Relaxed structures from a DFT study of one Ne atom in amorphous ZrO2

They can include metastable forms, forms that only their symmetry keeps from distorting, and reference structures, such as a clean host or a free molecule. Many lattices were held, and may come from another functional. Learned potentials proposed many of the starting structures, and made any amorphous part.

A cell of the film with one added Ne (1 Ne, 72 O and 36 Zr atoms), relaxed in r2SCAN+rVV10:
109
Lattice="11.0391 -0.1077 0.1213 -0.1052 10.7822 0.0279 0.1221 0.0259 10.953" pbc="T T T"
Zr 2.351 5.272 0.219
Zr 7.936 3.743 0.429
O 8.217 1.656 0.539
O 2.419 3.357 0.495
O 10.941 1.477 0.582
O 5.798 2.881 0.612
O 8.875 8.384 0.992
O 6.047 0.197 1.127
O 0.713 5.568 1.352
Zr 5.463 6.132 1.356
Zr 1.637 1.537 1.542
Zr 10.564 7.352 1.539
O 1.98 10.25 1.559
O 9.584 3.548 1.656
Zr 7.176 9.375 1.74
O 3.813 1.395 1.773
O 7.165 5.079 1.754
O 5.401 8.193 1.823
Zr 4.123 9.991 1.759
O 3.437 6.003 1.878
Zr 9.472 1.472 2.211
O 1.336 7.975 2.208
Zr 5.621 2.253 2.6
O 9.491 6.077 2.644
O 8.411 10.539 2.793
O 0.124 0.634 2.892
O 1.569 3.037 3.009
Zr 10.782 4.411 3.041
O 7.574 2.271 3.09
O 10.347 8.684 3.274
Zr 2.433 6.873 3.384
O 7.558 8.09 3.374
O 3.377 8.812 3.351
O 5.562 10.096 3.435
O 4.583 3.71 3.469
O 5.758 6.228 3.492
Zr 1.169 9.616 3.596
Zr 7.93 6.151 3.946
O 10.153 2.631 3.971
O 0.736 5.903 4.028
Zr 5.403 8.149 4.208
O 4.697 1.372 4.3
O 2.099 0.681 4.412
Zr 3.057 2.512 4.473
Ne 2.627 4.749 4.488
Zr 8.981 9.495 4.573
O 6.972 4.431 4.755
O 9.48 4.874 4.844
Zr 8.319 2.965 4.927
O 3.852 6.718 4.969
O 1.561 8.034 5.038
Zr 0.21 1.425 5.145
O 9.043 0.839 5.163
O 6.928 9.39 5.335
Zr 5.531 0.047 5.506
Zr 5.235 5.162 5.495
O 9.094 7.473 5.496
O 10.998 9.965 5.468
O 6.455 6.902 5.753
O 1.536 2.864 5.883
Zr 10.852 6.365 5.868
O 6.729 1.738 6.025
O 4.402 9.029 6.057
O 4.05 3.506 6.172
O 1.646 5.742 6.554
Zr 2.845 7.592 6.7
O 8.973 2.969 6.837
O 8.868 9.661 6.836
O 4.39 0.711 7.097
Zr 7.316 8.241 7.076
Zr 8.399 0.908 7.224
O 10.672 0.975 7.261
O 6.268 4.462 7.357
O 0.681 7.912 7.358
Zr 2.37 4.125 7.545
O 4.063 5.983 7.467
Zr 5.418 2.431 7.656
O 10.13 5.529 7.667
Zr 10.721 9.639 7.672
O 6.615 10.316 7.749
Zr 8.42 4.382 8.217
O 7.702 6.55 8.28
O 5.642 8.022 8.368
O 2.835 9.028 8.364
O 7.219 2.196 8.589
O 1.155 2.999 8.602
Zr 4.699 9.841 8.561
O 4.001 3.358 8.84
O 9.659 8.303 8.842
Zr 5.653 5.942 8.909
Zr 0.082 6.728 9.034
O 9.072 0.533 9.133
O 0.536 10.583 9.194
O 1.761 5.581 9.279
O 5.204 0.972 9.494
Zr 10.816 1.74 9.473
O 9.48 3.416 9.678
O 7.13 4.61 9.805
Zr 7.21 0.708 10.176
Zr 8.28 7.666 10.179
Zr 1.995 9.732 10.308
O 2.566 1.013 10.486
O 7.311 9.521 10.486
Zr 4.114 2.333 10.627
O 4.47 5.457 10.555
O 9.738 6.261 10.613
O 0.886 8.014 10.569
O 6.484 6.947 10.676
O 4.025 9.508 10.652

A cell of the film with one added Ne (1 Ne, 72 O and 36 Zr atoms), relaxed in r2SCAN+rVV10:
109
Lattice="11.2034 0.2248 0.1488 0.2225 10.8164 -0.2101 0.1479 -0.2102 11.0925" pbc="T T T"
Zr 3.073 7.926 0.084
O 1.184 3.803 0.344
O 2.556 1.55 0.392
Zr 0.263 2.047 0.524
Zr 3.283 3.732 0.51
O 5.308 4.475 0.473
O 9.261 0.967 0.741
Ne 5.125 1.304 0.746
Zr 0.667 5.751 0.691
O 6.863 7.372 0.69
O 6.835 9.982 0.734
Zr 8.437 3.255 0.899
O 9.697 5.447 0.866
O 2.739 5.461 1.437
O 10.807 9.926 1.431
O 1.593 7.648 1.616
O 4.396 7.554 1.723
Zr 5.815 5.876 1.761
O 9.136 7.836 1.896
O 10.08 2.899 2.064
O 7.543 4.668 2.106
Zr 3.127 1.029 2.363
O 0.837 1.104 2.404
O 3.698 3.034 2.406
Zr 7.337 8.826 2.356
Zr 9.677 0.797 2.747
O 7.754 1.841 2.696
O 11.191 6.223 2.797
Zr 11.076 8.477 2.804
O 2.91 9.995 2.806
Zr 9.012 5.931 2.879
Zr 2.859 6.779 3.143
O 5.018 0.462 3.241
O 7.11 6.849 3.219
O 4.718 5.526 3.45
O 8.417 10.264 3.398
O 10.931 10.168 3.931
O 6.171 8.895 4.1
Zr 4.322 9.779 4.236
Zr 6.731 1.241 4.261
O 2.677 1.678 4.295
O 2.149 5.13 4.251
O 1.281 7.688 4.295
O 9.799 7.724 4.378
Zr 0.895 0.591 4.513
Zr 3.654 3.688 4.513
O 9.695 4.936 4.529
O 10.253 1.793 4.578
O 3.884 7.789 4.633
O 5.47 2.835 4.774
Zr 0.253 5.824 4.842
Zr 5.744 6.859 4.905
O 7.814 2.663 5.425
Zr 9.261 9.51 5.438
O 2.514 10.105 5.383
O 7.206 5.639 5.624
Zr 9.692 3.304 5.799
O 4.652 5.137 5.949
O 4.793 0.228 5.98
O 7.48 0.062 6.06
O 0.294 4.125 6.057
O 0.983 1.477 6.34
Zr 6.418 3.896 6.361
O 3.248 2.907 6.475
Zr 1.437 8.625 6.526
O 10.911 10.216 6.475
O 0.429 6.782 6.589
O 8.526 8.198 6.679
Zr 2.97 0.881 6.884
O 5.749 7.42 6.899
O 8.472 4.416 7.31
Zr 1.561 3.492 7.544
Zr 7.845 6.553 7.493
Zr 6.097 0.318 7.596
O 2.807 7.704 7.611
O 10.167 2.55 7.764
O 2.513 5.218 7.826
Zr 4.268 6.283 7.847
O 1.983 10.28 7.807
O 6.348 2.276 7.884
O 6.003 4.958 8.201
Zr 11.115 0.797 8.259
O 4.185 0.36 8.49
O 0.309 8.461 8.456
Zr 0.823 6.484 8.647
O 1.829 1.817 8.655
O 9.615 6.254 8.812
Zr 9.62 4.12 9.04
O 0.366 4.464 8.992
O 6.805 10.058 9.031
O 9.479 0.037 9.236
O 7.328 7.23 9.284
Zr 6.095 3.518 9.671
O 4.148 3.192 9.753
O 4.681 7.053 9.793
Zr 2.676 -0.089 9.897
O 0.517 0.326 10.19
O 7.981 4.506 10.278
O 2.139 6.248 10.25
Zr 6.14 8.501 10.301
Zr 10.987 9.456 10.434
O 10.105 2.84 10.543
O 9.004 8.865 10.54
O 1.923 9.077 10.5
Zr 7.99 0.064 10.597
O 7.247 1.999 10.649
O 4.354 9.516 10.639
Zr 8.912 6.826 10.733
O 11.019 7.248 10.787

A cell of the film with one added Ne (1 Ne, 72 O and 36 Zr atoms), relaxed in r2SCAN+rVV10:
109
Lattice="11.2034 0.2248 0.1488 0.2225 10.8164 -0.2101 0.1479 -0.2102 11.0925" pbc="T T T"
Zr 3.044 7.958 0.091
O 1.157 3.792 0.324
O 2.601 1.552 0.38
O 5.245 4.535 0.447
Zr 0.232 2.043 0.507
Zr 3.257 3.729 0.516
O 9.222 0.942 0.733
Zr 0.648 5.75 0.7
O 6.84 7.386 0.695
O 6.789 9.999 0.733
Zr 8.382 3.234 0.9
O 9.679 5.455 0.864
O 10.778 9.914 1.425
O 2.654 5.414 1.52
O 1.575 7.658 1.62
O 4.362 7.537 1.716
Zr 5.796 5.887 1.763
O 9.113 7.838 1.898
O 10.036 2.876 2.037
O 7.516 4.668 2.1
Zr 3.172 1.012 2.332
O 0.81 1.06 2.353
O 3.725 3.021 2.389
Zr 7.317 8.837 2.353
Zr 9.664 0.792 2.737
O 7.743 1.848 2.707
O 11.171 6.237 2.808
Zr 11.051 8.479 2.803
O 2.913 9.991 2.791
Zr 8.991 5.932 2.88
O 5.029 0.455 3.197
Ne 0.786 3.493 3.233
Zr 2.834 6.789 3.156
O 7.097 6.854 3.224
O 8.401 10.265 3.394
O 4.707 5.531 3.455
O 10.914 10.172 3.928
O 6.157 8.898 4.096
Zr 4.31 9.781 4.23
Zr 6.719 1.247 4.262
O 2.68 1.668 4.259
O 1.253 7.712 4.307
O 2.184 5.207 4.357
O 9.775 7.729 4.384
Zr 0.896 0.59 4.478
Zr 3.656 3.705 4.513
O 9.673 4.941 4.531
O 10.25 1.803 4.558
O 3.875 7.802 4.643
O 5.462 2.84 4.782
Zr 0.234 5.846 4.86
Zr 5.73 6.858 4.909
O 7.804 2.659 5.437
Zr 9.24 9.508 5.437
O 2.497 10.105 5.371
O 7.193 5.644 5.634
Zr 9.683 3.302 5.795
O 4.779 0.246 5.958
O 4.651 5.135 5.953
O 7.46 0.061 6.053
O 0.278 4.133 6.051
O 0.963 1.471 6.312
Zr 6.411 3.899 6.376
O 3.22 2.913 6.454
Zr 1.412 8.63 6.524
O 10.881 10.207 6.48
O 0.394 6.788 6.606
O 8.503 8.206 6.69
Zr 2.944 0.885 6.865
O 5.729 7.423 6.904
O 8.455 4.416 7.315
Zr 1.539 3.499 7.541
Zr 7.83 6.56 7.501
Zr 6.078 0.311 7.587
O 2.76 7.69 7.631
O 10.167 2.563 7.761
O 2.507 5.211 7.846
O 1.959 10.282 7.795
O 6.343 2.263 7.9
Zr 4.254 6.285 7.851
Zr 11.085 0.794 8.249
O 5.97 4.946 8.213
O 4.163 0.346 8.466
O 1.813 1.817 8.636
O 11.482 8.694 8.609
Zr 0.83 6.499 8.664
O 9.579 6.254 8.829
Zr 9.597 4.122 9.046
O 0.345 4.479 8.989
O 6.779 10.044 9.017
O 9.443 0.054 9.236
O 7.297 7.217 9.296
Zr 6.048 3.494 9.683
O 4.11 3.171 9.755
O 4.646 7.087 9.783
Zr 2.667 -0.078 9.886
O 0.501 0.334 10.18
O 7.944 4.449 10.284
O 2.139 6.236 10.284
Zr 6.112 8.504 10.298
Zr 10.95 9.472 10.429
O 10.056 2.818 10.536
O 8.968 8.87 10.545
O 1.897 9.09 10.484
Zr 7.932 0.067 10.608
Zr 8.895 6.84 10.74
O 4.332 9.542 10.66
O 7.105 1.962 10.753
O 11.008 7.257 10.786

A cell of the film with one added Ne (1 Ne, 72 O and 36 Zr atoms), relaxed in r2SCAN+rVV10:
109
Lattice="11.2034 0.2248 0.1488 0.2225 10.8164 -0.2101 0.1479 -0.2102 11.0925" pbc="T T T"
Zr 3.095 7.97 0.083
O 1.233 3.789 0.33
O 2.643 1.539 0.413
O 5.286 4.548 0.427
Zr 0.295 2.056 0.541
Zr 3.325 3.708 0.535
Zr 0.721 5.757 0.642
O 9.814 5.474 0.747
O 6.889 7.42 0.688
O 6.847 10.005 0.748
O 9.248 0.984 0.758
Zr 8.465 3.232 0.815
O 10.824 9.939 1.421
O 2.748 5.437 1.464
O 1.628 7.655 1.601
Zr 5.825 5.927 1.719
O 4.415 7.569 1.719
O 7.631 4.809 1.79
O 9.171 7.826 1.872
O 10.083 2.937 2.043
Zr 3.223 1.012 2.36
O 0.854 1.123 2.39
O 3.819 3.011 2.409
Zr 7.361 8.82 2.358
Zr 9.682 0.816 2.759
O 7.786 1.839 2.789
Zr 9.081 5.918 2.787
O 11.227 6.219 2.764
Zr 11.111 8.487 2.785
O 2.924 9.999 2.8
Zr 2.87 6.746 3.137
O 5.065 0.416 3.218
O 7.16 6.8 3.221
O 4.748 5.521 3.431
O 8.449 10.237 3.405
Ne 6.968 4.13 3.824
O 10.965 10.175 3.922
O 6.193 8.858 4.085
Zr 4.332 9.735 4.228
Zr 6.746 1.182 4.324
O 2.723 1.676 4.278
O 2.166 5.108 4.265
O 1.307 7.678 4.274
O 9.843 7.726 4.361
Zr 0.929 0.606 4.483
Zr 3.698 3.679 4.53
O 9.684 4.933 4.49
O 10.284 1.812 4.566
O 3.904 7.761 4.639
Zr 0.257 5.83 4.827
O 5.434 2.692 4.938
Zr 5.775 6.833 4.905
Zr 9.3 9.493 5.43
O 2.526 10.101 5.365
O 7.836 2.596 5.528
O 7.217 5.66 5.714
Zr 9.704 3.314 5.793
O 4.695 5.108 5.934
O 7.717 10.829 5.857
O 4.81 0.161 5.976
O 0.289 4.149 6.056
O 1.009 1.474 6.319
Zr 6.437 3.869 6.429
O 3.24 2.91 6.479
Zr 1.449 8.639 6.517
O 10.925 10.222 6.475
O 0.439 6.796 6.572
O 8.564 8.195 6.685
Zr 2.989 0.881 6.862
O 5.737 7.427 6.904
O 8.502 4.415 7.321
Zr 1.562 3.494 7.538
Zr 7.885 6.563 7.508
Zr 6.11 0.284 7.598
O 2.782 7.689 7.639
O 10.237 2.578 7.756
O 2.548 5.209 7.807
O 2.008 10.289 7.795
O 6.379 2.237 7.927
Zr 4.29 6.291 7.857
O 5.972 4.918 8.232
Zr 11.138 0.805 8.26
O 0.32 8.488 8.435
O 4.207 0.351 8.473
O 1.851 1.817 8.644
Zr 0.885 6.516 8.63
O 9.639 6.269 8.81
Zr 9.669 4.136 9.032
O 0.417 4.502 9.009
O 6.834 10.038 9.025
O 9.5 0.065 9.255
O 7.344 7.215 9.303
Zr 6.085 3.463 9.692
O 4.154 3.102 9.783
O 4.7 7.095 9.785
Zr 2.714 -0.058 9.893
O 0.554 0.347 10.2
O 8.004 4.395 10.209
O 2.202 6.263 10.242
Zr 6.158 8.514 10.303
Zr 11.013 9.48 10.42
O 10.136 2.803 10.508
O 9.024 8.883 10.545
O 1.952 9.1 10.472
Zr 7.984 0.061 10.62
Zr 8.96 6.859 10.72
O 4.384 9.552 10.663
O 7.139 1.944 10.772
O 11.074 7.297 10.756
